Relaxed point defects in TeBa3Ge2Si2 (P21/m)

Each is one defect in a periodic cell, named by the atoms that it adds and removes. Nearby atoms may have rearranged, and its site needn't be the most stable one. Unless it was free, the lattice is the bulk crystal's, which may come from another functional.

One Te vacancy (Ba24Ge16Si16Te7), relaxed in r2SCAN+rVV10:
63
Lattice="-9.152 0 8.9091 18.2856 0 0.0454 -18.3039 13.3363 17.8183" pbc="T T T"
Te 13.714 0 0.034
Si -3.772 2.07 4.145
Si 5.377 2.121 4.114
Te -0.005 0 4.466
Te 9.138 0 4.489
Si -4.33 3.26 6.144
Si 4.849 3.331 6.107
Ba 2.643 0.858 6.317
Ba -6.487 0.757 6.401
Ba -2.053 0.822 7.075
Ba 7.179 0.884 7.059
Ge 0.274 3.277 7.219
Ge 9.468 3.317 7.254
Te -4.581 6.668 8.921
Te 4.562 6.668 8.943
Ge -1.383 3.274 9.218
Ge 0.823 2.007 9.325
Ge -8.233 2.05 9.304
Ge 7.819 3.285 9.259
Ge -8.311 4.64 9.3
Ge 0.792 4.602 9.314
Ba -4.888 3.344 9.915
Ba 4.245 3.328 9.979
Ba -7.22 7.57 10.77
Ba 1.902 7.568 10.779
Ba -11.821 7.518 11.543
Ba -2.688 7.533 11.571
Ba -9.447 3.323 12.413
Ba -0.294 3.328 12.423
Si -3.774 4.558 13.038
Si -5.84 3.339 13.137
Si -12.938 4.503 13.08
Si 3.282 3.256 13.211
Te -9.157 6.668 13.375
Te -0.014 6.668 13.398
Si -12.473 9.998 13.613
Si -3.31 10.08 13.584
Si -5.375 8.833 13.67
Si 3.746 8.778 13.758
Ba -8.866 10.013 14.337
Ba 0.267 10.008 14.372
Ba -6.492 5.818 15.207
Ba 2.661 5.803 15.224
Ba -11.093 5.766 15.98
Ba -1.929 5.768 16.017
Ba -13.425 9.992 16.835
Ba -4.272 10.008 16.816
Ge -10.081 11.286 17.446
Ge -10.002 8.696 17.451
Ge -0.82 8.735 17.481
Ge -16.93 10.063 17.532
Ge -7.847 10.051 17.537
Ge -0.85 11.33 17.47
Ge -9.496 10.019 19.542
Ge -18.587 10.06 19.531
Ba -16.26 12.514 19.675
Ba -7.206 12.452 19.737
Ba -11.826 12.579 20.349
Ba -20.956 12.479 20.433
Si -13.983 10.076 20.606
Si -4.877 10.005 20.688
Si -14.541 11.266 22.605
Si -5.405 11.215 22.682
